Relaxed structures: amorphous Sb25Ag7Ge7Se61

A learned potential made each cell by melting and quenching, and DFT then relaxed it at 0 K.

A cell of the glass, with its volume free (7 Ag, 7 Ge, 25 Sb and 61 Se atoms), relaxed in r2SCAN+rVV10:
100
Lattice="14.2144 0 0 0 14.2144 0 0 0 14.2144" pbc="T T T"
Se 2.389 10.765 0.249
Se 12.595 4.23 0.289
Sb 11.142 7.995 0.5
Se 4.726 3.8 0.553
Se 0.869 7.161 0.554
Se 7.654 6.724 0.686
Sb 1.833 13.508 0.956
Se 9.272 0.025 1.059
Se 4.395 9.881 1.113
Se 9.725 10.224 1.087
Se 12.462 12.685 1.113
Sb 12.184 1.098 1.272
Sb 7.722 4.358 1.61
Sb 0.315 9.469 1.671
Se 0.615 1.778 1.906
Sb 4.298 6.092 1.936
Se 4.229 13.889 2.019
Se 1.739 5.621 2.146
Sb 7.576 9.303 2.394
Se 7.843 1.05 2.582
Se 12.481 7.424 2.733
Sb 10.382 12.427 2.716
Ag 4.43 2.176 3.054
Se 9.911 4.609 3.319
Se 7.211 11.83 3.405
Sb 3.918 10.641 3.605
Se 1.305 12.511 3.698
Se 1.834 9.011 3.835
Se 11.629 0.752 3.932
Se 5.065 4.613 3.945
Se 5.389 8.491 4.248
Sb 0.411 0.712 4.374
Sb 9.466 2.3 4.394
Ag 7.767 5.776 4.448
Se 8.794 8.409 4.524
Se 11.941 10.76 4.818
Sb 11.385 8.24 4.951
Se 2.821 1.444 5.182
Sb 2.212 4.027 5.388
Se 7.074 2.364 5.577
Sb 0.266 10.936 5.678
Se 0.182 6.596 5.763
Se 13.957 3.126 5.899
Ge 12.357 5.096 5.904
Sb 7.493 11.688 5.975
Se 9.535 13.288 6.194
Se 5.759 13.612 6.422
Se 3.112 7.336 6.65
Se 3.313 10.893 6.679
Se 6.801 6.294 6.813
Se 10.348 2.746 6.938
Sb 5.385 8.638 6.89
Se 13.619 13.274 6.876
Sb 8.3 1.177 7.616
Ag 5.913 3.921 7.574
Se 3.304 3.714 7.804
Ag 12.63 1.804 7.919
Se 9.625 8.828 7.898
Ge 13.93 7.002 8.05
Ge 4.542 12.361 8.051
Sb 9.077 6.261 8.223
Se 13.601 9.305 8.274
Sb 11.666 12.113 8.263
Se 12.133 5.534 8.425
Ag 2.031 9.412 8.375
Ge 3.191 5.988 8.593
Ag 0.743 13.923 9.17
Se 6.019 11.085 9.402
Se 10.969 0.116 9.521
Se 0.466 2.311 9.534
Se 7.645 3.312 9.567
Se 3.309 13.579 9.613
Sb 5.6 1.644 9.72
Se 5.176 6.756 9.704
Se 1.202 6.247 9.824
Sb 10.705 8.672 10.279
Se 13.542 11.869 10.292
Se 8.782 6.868 10.758
Se 9.5 10.996 10.752
Se 2.502 9.54 10.911
Se 11.09 3.134 10.993
Se 3.995 3.158 11.105
Ge 13.369 2.601 11.394
Ge 12.078 13.322 11.401
Se 7.339 0.66 11.492
Ge 4.208 8.039 11.505
Sb 4.467 11.388 11.477
Sb 5.55 4.793 12.396
Se 5.982 9.294 12.358
Se 10.539 11.988 12.647
Se 13.392 0.595 12.769
Sb 10.565 4.917 12.843
Se 6.641 13.017 12.826
Se 0.088 4.294 12.875
Se 3.465 6.298 12.914
Se 2.821 0.481 12.952
Se 12.949 9.03 13.332
Se 8.853 3.233 13.733
Sb 5.221 0.701 13.98
Ag 2.193 2.995 13.952

A cell of the glass, with its volume free (7 Ag, 7 Ge, 25 Sb and 61 Se atoms), relaxed in r2SCAN+rVV10:
100
Lattice="14.2763 0 0 0 14.2763 0 0 0 14.2763" pbc="T T T"
Se 6.05 6.144 0.215
Se 2.36 12.019 0.154
Se 13.56 3.003 0.657
Sb 6.83 9.021 0.741
Sb 1.546 0.13 1.006
Se 6.032 0.473 1.113
Sb 12.715 5.381 1.115
Se 1.872 7.383 1.335
Se 10.042 7.949 1.536
Se 4.41 9.577 1.463
Se 11.665 11.689 1.503
Se 5.583 2.799 1.648
Ge 11.982 9.328 1.706
Ag 8.475 0.207 2.073
Se 7.5 11.282 2.246
Se 0.852 5.489 2.372
Sb 9.252 3.573 2.533
Se 4.312 13.747 2.462
Se 10.758 1.356 2.564
Sb 4.018 7.395 2.822
Se 0.255 13.165 2.912
Se 11.55 4.788 3.482
Se 7.896 6.106 3.451
Se 2.331 2.473 3.653
Se 12.904 8.614 3.72
Sb 5.435 11.421 3.842
Sb 10.48 7.206 4.031
Sb 4.882 2.025 4.052
Sb 9.068 12.801 4.319
Se 2.051 12.671 4.393
Se 2.496 8.741 4.491
Ag 0.625 6.753 4.712
Se 4.911 4.591 4.906
Se 8.191 2.571 5.028
Se 6.239 8.904 5.084
Ge 7.272 4.742 5.279
Se 9.954 10.585 5.273
Se 6.766 13.043 5.548
Se 10.867 14.137 5.851
Se 13.903 0.865 5.968
Se 13.455 11.226 5.956
Sb 1.925 1.976 6.149
Ge 4.153 9.055 6.175
Se 0.923 4.429 6.306
Se 11.21 4.578 6.813
Ag 10.079 2.18 6.924
Ag 8.087 9.405 6.869
Sb 0.853 12.957 6.861
Ag 3.469 4.855 7.118
Se 14.008 7.524 7.13
Se 3.691 11.053 7.235
Sb 11.335 11.94 7.246
Se 7.369 5.618 7.471
Se 5.797 2.087 7.646
Se 10.327 8.042 7.7
Ag 6.296 11.535 7.714
Se 4.047 7.35 7.846
Ge 9.671 5.836 8.095
Sb 13.696 5.18 8.361
Sb 1.731 8.277 8.723
Se 8.759 13.954 8.737
Sb 12.719 1.359 8.835
Se 4.178 3.049 9.067
Se 13.244 13.171 9.224
Ge 6.734 0.766 9.396
Se 7.996 10.331 9.456
Sb 2.534 0.976 9.706
Sb 9.449 2.749 9.726
Se 5.181 13.313 9.685
Se 1.779 5.88 9.8
Sb 10.781 9.73 9.908
Se 0.473 2.618 9.992
Se 9.73 5.248 10.419
Se 7.039 7.381 10.64
Se 13.434 9.073 10.559
Sb 5.489 9.46 10.743
Se 5.628 5.499 10.8
Se 2.27 11.995 10.807
Sb 8.285 12.562 10.98
Se 11.359 1.79 11.111
Se 7.444 2.076 11.29
Se 10.788 12.002 11.644
Se 10.082 8.283 12.031
Se 3.211 1.232 12.21
Se 12.928 5.551 12.186
Sb 1.113 6.568 12.265
Ge 12.386 7.895 12.306
Se 3.558 8.333 12.259
Sb 4.097 13.06 12.349
Sb 0.383 11.842 12.68
Ag 7.598 4.627 12.825
Ge 4.465 6.191 12.778
Se 6.57 10.593 12.888
Se 2.658 4.639 13.066
Se 13.928 14.227 13.389
Se 8.911 13.891 13.767
Se 9.906 4.039 14.082
Sb 9.68 11.487 14.076
Sb 11.302 1.776 14.229
Se 13.526 8.757 14.231

A cell of the glass, with its volume free (7 Ag, 7 Ge, 25 Sb and 61 Se atoms), relaxed in r2SCAN+rVV10:
100
Lattice="14.1938 0 0 0 14.1938 0 0 0 14.1938" pbc="T T T"
Sb 4.221 3.249 0.132
Se 2.949 12.595 0.055
Se 9.189 9.668 0.411
Sb 1.216 0.284 0.467
Sb 7.533 5.505 0.665
Se 13.795 2.973 0.776
Se 2.578 5.335 0.913
Se 8.73 13.973 1.057
Se 5.834 11.118 1.309
Se 13.119 6.649 1.36
Sb 1.955 9.763 1.504
Sb 4.918 13.531 1.516
Se 5.827 7.277 1.563
Sb 10.778 12.57 1.942
Se 6.702 3.431 2.126
Se 13.685 10.556 2.088
Ge 1.495 3.671 2.175
Se 9.319 6.494 2.312
Sb 8.938 2.033 2.43
Se 3.236 2.073 2.358
Sb 12.248 4.449 2.394
Sb 7.831 8.723 2.46
Se 12.224 0.379 3.025
Se 1.534 7.743 3.261
Se 3.192 11.326 4.016
Se 1.548 14.142 4.045
Se 0.189 3.92 4.117
Se 4.856 9.657 4.09
Se 9.853 11.842 4.287
Sb 14.027 9.324 4.372
Se 7.769 0.982 4.524
Se 11.965 7.539 4.463
Ag 10.186 9.342 4.589
Ag 10.608 1.575 4.777
Se 4.1 5.489 4.807
Sb 13.556 13.103 4.87
Se 10.254 4.148 4.978
Ge 7.409 11.614 5.111
Sb 6.939 3.35 5.38
Ge 4.539 7.706 5.451
Se 6.902 7.348 5.601
Ag 1.804 1.931 5.72
Sb 1.589 6.011 5.967
Se 4.789 2.097 6.252
Se 8.045 9.361 6.265
Sb 3.193 12.81 6.251
Se 11.083 14.07 6.709
Se 13.366 0.688 6.754
Ge 11.865 7.475 6.875
Se 2.825 8.156 7.061
Se 1.154 11.425 7.071
Ge 9.918 4.392 7.264
Se 8.457 12.535 7.288
Se 4.935 11.254 7.497
Se 1.826 3.769 7.618
Se 11.992 9.747 7.649
Se 13.491 6.048 7.72
Se 9.81 6.702 7.83
Se 7.818 3.464 7.905
Sb 4.434 3.823 8.228
Sb 6.169 13.436 8.178
Ag 9.467 10.356 8.425
Se 11.521 3.096 8.539
Sb 9.842 0.959 8.841
Se 2.387 0.39 8.988
Se 6.033 8.234 9.02
Sb 0.637 12.739 9.263
Ag 3.647 7.33 9.412
Ag 0.65 2.314 9.537
Se 0.656 8.246 9.835
Se 11.338 13.38 10.012
Sb 12.232 8.466 10.099
Ag 4.438 10.157 10.076
Se 5.34 2.217 10.2
Se 2.96 5.266 10.726
Se 6.388 12.777 10.664
Ge 7.309 8.496 10.925
Se 9.182 9.909 10.952
Se 2.301 11.476 11.02
Sb 10.997 3.865 11.335
Se 6.657 4.705 11.282
Sb 4.325 0.106 11.452
Se 13.246 2.468 11.535
Se 9.136 1.779 11.643
Se 8.291 6.433 11.681
Ge 0.794 9.717 11.661
Se 12.702 6.1 11.869
Se 12.693 10.356 11.853
Sb 9.933 13.569 12.168
Se 4.668 5.626 12.309
Se 5.778 9.322 12.551
Se 2.284 2.037 12.82
Sb 0.524 4.38 12.771
Se 13.884 13.287 12.884
Sb 7.413 11.15 13.4
Se 1.615 8.399 13.455
Se 5.862 0.713 13.676
Se 11.893 0.018 13.812
Sb 11.067 6.698 13.948
Se 10.478 4.13 14.123

A cell of the glass, with its volume free (7 Ag, 7 Ge, 25 Sb and 61 Se atoms), relaxed in r2SCAN+rVV10:
100
Lattice="14.4194 0 0 0 14.4194 0 0 0 14.4194" pbc="T T T"
Se 1.659 10.327 0.111
Se 4.79 2.73 0.399
Se 4.707 6.935 0.411
Se 12.455 3.496 0.52
Ag 10.831 7.647 0.464
Se 5.482 10.534 0.484
Se 13.551 7.402 0.601
Se 2.294 13.923 0.699
Sb 8.049 10.841 0.948
Sb 8.251 1.094 1.205
Se 8.443 8.237 1.437
Sb 0.766 12.083 1.742
Se 7.303 5.002 2.131
Sb 13.388 5.254 2.113
Se 11.051 10.358 2.211
Ag 12.799 1.889 2.429
Ge 5.308 6.186 2.61
Se 6.921 13.781 2.572
Se 11.065 6.056 2.822
Se 2.052 8.095 2.81
Se 11.06 12.63 2.9
Se 10.227 1.18 3.066
Se 3.647 4.582 3.155
Se 1.789 1.869 3.455
Se 6.897 3.138 3.558
Se 7.539 10.815 3.694
Se 2.388 11.825 3.785
Sb 9.508 9.065 3.886
Se 14.201 0.852 4.283
Sb 9.399 3.408 4.326
Sb 8.814 13.109 4.301
Sb 1.88 6.004 4.364
Se 5.735 7.676 4.423
Ge 1.63 9.724 4.477
Se 3.619 1.23 4.752
Se 13.66 9.544 4.807
Ag 11.273 6.929 5.203
Ge 3.789 7.23 5.742
Sb 12.632 11.968 5.757
Se 10.263 11.05 6.087
Se 12.009 4.242 6.21
Se 3.814 3.017 6.318
Se 8.634 5.703 6.345
Sb 13.87 2.295 6.546
Ag 6.441 3.34 6.455
Se 2.874 9.32 6.49
Se 8.879 2.014 6.554
Se 6.643 11.6 6.957
Se 12.187 0.581 7.38
Ge 9.903 4.012 7.388
Sb 4.2 12.58 7.365
Se 11.529 7.987 7.535
Se 1.664 0.191 7.576
Sb 13.906 8.983 7.635
Se 4.299 6.042 7.771
Se 0.353 5.777 8.113
Se 13.313 11.447 8.237
Ag 6.917 5.607 8.385
Ag 9.661 9.724 8.444
Se 5.395 0.176 8.466
Sb 3.379 1.766 8.771
Sb 5.707 9.371 9.085
Se 7.499 11.354 9.153
Se 6.559 3.186 9.34
Sb 2.323 6.922 9.334
Sb 14.01 14.269 9.256
Se 8.095 7.683 9.524
Se 3.686 11.201 9.464
Se 10.352 4.009 9.72
Sb 12.658 6.311 9.785
Se 14.134 2.254 10.346
Se 13.77 8.649 10.511
Se 2.366 4.743 10.741
Ge 8.226 3.708 10.867
Se 11.552 13.84 10.958
Sb 11.36 9.793 11.129
Se 0.727 12.334 11.312
Se 5.074 8.706 11.562
Se 3.082 0.673 11.741
Se 4.523 4.97 11.71
Se 13.3 5.037 12.019
Sb 7.921 7.786 12.1
Sb 8.476 14.027 12.135
Sb 12.196 1.784 12.154
Se 10.682 7.547 12.177
Sb 5.292 1.827 12.396
Se 8.428 10.859 12.422
Sb 5.788 11.142 12.395
Se 9.075 2.173 12.518
Ge 13.15 12.87 12.504
Se 7.573 5.222 12.595
Ag 1.291 2.329 12.658
Sb 0.662 6.52 13.079
Sb 2.713 12.351 13.119
Se 12.188 10.875 13.378
Se 6.263 14.129 13.625
Se 13.539 0.329 13.926
Ge 3.934 4.802 14.051
Se 1.586 4.356 14.344
Se 9.817 13.809 14.326

A cell of the glass, with its volume free (7 Ag, 7 Ge, 25 Sb and 61 Se atoms), relaxed in r2SCAN+rVV10:
100
Lattice="14.225 0 0 0 14.225 0 0 0 14.225" pbc="T T T"
Se 12.107 9.914 0.142
Se 3.718 6.613 0.28
Se 8.524 3.613 0.45
Sb 5.395 9.112 0.475
Sb 7.547 6.163 0.626
Se 12.419 14.108 0.626
Ag 1.937 4.808 0.721
Se 13.455 6.459 1.041
Se 4.718 3.631 1.141
Sb 0.08 8.962 1.311
Sb 8.829 11.002 1.257
Se 9.745 7.221 1.442
Sb 2.049 14.127 1.362
Se 0.359 3.135 1.886
Se 3.484 10.164 1.911
Sb 6.671 2.207 2.038
Se 8.859 13.448 2.144
Se 4.449 13.517 2.327
Se 10.959 3.926 2.69
Se 0.667 12.291 2.758
Ge 12.641 13.117 2.754
Se 5.601 7.174 3.13
Sb 13.296 4.866 3.248
Se 11.62 10.998 3.22
Se 1.651 7.131 3.529
Se 7.502 10.502 3.51
Sb 4.468 4.713 3.561
Sb 10.148 1.816 4.038
Se 2.94 2.123 4.021
Sb 3.691 8.717 4.04
Se 6.846 3.844 4.125
Sb 8.444 8.222 4.384
Se 12.324 0.394 4.582
Sb 4.449 0.023 4.801
Se 0.263 8.493 4.854
Ag 1.258 10.895 5.048
Se 7.954 14.172 5.5
Sb 10.737 11.608 5.593
Se 5.242 11.349 5.764
Se 10.287 9.074 6.034
Se 2.25 13.282 6.029
Se 6.59 7.669 6.142
Se 10.084 3.02 6.293
Se 0.376 3.802 6.268
Sb 2.654 2.636 6.525
Se 13.071 11.024 6.691
Se 4.202 4.846 6.82
Se 2.673 6.676 7.066
Sb 7.477 11.893 7.088
Sb 8.462 1.348 7.577
Se 6.312 2.936 7.717
Sb 3.748 12.062 7.838
Se 1.884 10.135 8.033
Se 13.109 6.921 8.106
Ge 7.382 7.951 8.344
Se 13.41 0.074 8.448
Sb 0.739 5.17 8.479
Se 9.672 7.325 8.627
Ge 12.483 12.146 8.699
Se 6.5 13.452 8.946
Se 10.164 12.1 8.981
Sb 4.042 7.941 9.16
Se 6.718 10.07 9.228
Se 12.518 3.307 9.296
Se 6.028 6.322 9.398
Se 2.866 2.529 9.615
Se 9.235 5.126 9.643
Ag 9.812 9.743 10.046
Sb 5.519 2.112 10.062
Se 2.158 13.3 10.199
Se 12.683 6.885 10.452
Sb 12.27 1.066 10.573
Sb 1.559 10.78 10.591
Ge 11.388 4.875 10.71
Se 2.567 6.446 10.746
Se 13.159 10.94 10.667
Se 8.843 2.218 10.819
Ag 8.354 13.675 10.808
Ag 7.545 10.984 11.618
Ge 1.931 2.423 11.79
Se 5.751 4.106 11.85
Sb 3.918 13.214 12.176
Se 0.034 0.999 12.301
Se 7.81 6.831 12.302
Se 4.389 9.472 12.262
Se 1.039 4.48 12.394
Se 9.165 8.763 12.465
Se 9.837 12.468 12.622
Ge 7.471 2.707 12.658
Ge 2.793 7.759 12.728
Ag 12.633 12.261 12.948
Se 11.192 4.364 12.962
Se 0.621 8.657 12.977
Se 3.649 1.435 13.136
Se 6.839 0.579 13.482
Sb 11.369 7.454 13.591
Ag 13.328 3.084 13.775
Se 2.168 12.207 13.82
Sb 9.606 0.302 14.137
Se 6.577 11.433 14.085

A cell of the glass, with its volume free (7 Ag, 7 Ge, 25 Sb and 61 Se atoms), relaxed in r2SCAN+rVV10:
100
Lattice="14.3806 0 0 0 14.3806 0 0 0 14.3806" pbc="T T T"
Se 10.229 5.72 0.063
Se 14.11 4.291 0.205
Se 14.279 0.466 0.273
Se 4.49 1.236 0.319
Se 3.717 8.513 0.261
Se 12.676 11.43 0.49
Se 2.153 12.009 0.981
Sb 10.599 3.373 1.125
Sb 2.167 6.526 1.083
Se 7.129 10.591 1.377
Se 6.231 4.458 1.476
Ge 5.83 2.185 2.03
Se 7.652 0.638 2.086
Sb 14.088 12.921 2.071
Sb 10.306 12.111 2.156
Sb 13.676 2.854 2.319
Sb 2.999 10.003 2.337
Se 1.898 2.885 2.554
Se 8.347 7.323 2.563
Se 0.717 8.786 2.81
Sb 3.21 0.139 3.024
Se 11.637 14.103 3.108
Ge 7.725 5.124 3.163
Sb 6.2 8.769 3.204
Se 9.5 3.583 3.44
Se 13.333 5.271 3.438
Se 3.487 6.166 3.361
Se 11.041 10.006 3.58
Se 4.9 12.671 3.982
Se 4.759 2.024 4.124
Ge 6.924 13.902 4.052
Se 8.424 12.074 4.245
Sb 1.442 6.986 4.746
Sb 13.223 10.844 4.652
Se 1.56 0.254 5.232
Se 10.387 6.355 5.201
Se 6.717 4.875 5.325
Ag 13.264 0.504 5.356
Ge 12.344 4.788 5.533
Se 6.897 9.468 5.483
Se 3.26 8.624 5.767
Ag 5.617 7.222 5.877
Se 7.484 0.737 6.027
Se 11.74 2.59 6.081
Se 13.352 8.719 6.103
Sb 2.34 12.326 6.239
Se 2.051 4.071 6.392
Sb 9.41 13.418 6.48
Se 12.643 12.565 6.663
Sb 10.85 8.484 6.82
Ag 14.188 2.88 7.02
Sb 8.793 5.191 7.015
Se 13.491 5.736 7.456
Se 0.219 11.779 7.724
Se 2.588 9.273 7.926
Sb 3.391 1.504 8.016
Se 8.126 7.429 8.032
Se 4.794 5.933 8.221
Se 8.196 11.677 8.179
Se 3.648 13.198 8.317
Se 0.763 0.92 8.542
Se 11.577 6.616 8.551
Sb 2.297 5.167 8.709
Se 10.455 0.218 8.944
Se 6.299 1.378 8.947
Ag 6.221 13.082 9.024
Sb 4.643 8.322 9.365
Se 14.33 8.489 9.826
Ge 9.621 12.614 9.898
Se 3.192 3.135 10.188
Se 11.276 10.86 10.241
Ag 9.205 2.017 10.263
Ag 7.719 6.501 10.291
Ag 5.431 4.529 10.613
Se 10.069 4.445 10.749
Se 9.81 9.115 10.872
Se 2.705 10.741 11.013
Sb 0.793 0.668 11.117
Se 12.694 1.498 11.238
Se 6.705 1.994 11.21
Se 14.057 5.054 11.183
Se 3.346 7.057 11.255
Se 14.019 12.696 11.443
Se 4.883 13.279 11.445
Ge 1.62 8.695 11.508
Sb 12.915 7.36 11.677
Se 6.459 9.869 11.806
Se 8.918 12.825 12.147
Sb 12.288 3.742 12.5
Se 6.839 5.678 12.484
Ge 8.889 4.574 12.795
Sb 6.812 14.245 12.839
Sb 4.472 11.086 12.921
Se 9.892 9.05 13.239
Sb 12.382 13.651 13.206
Se 0.28 8.365 13.413
Se 8.872 2.384 13.794
Se 3.556 4.946 13.889
Sb 7.332 8.688 13.98
Sb 2.208 2.81 14.304
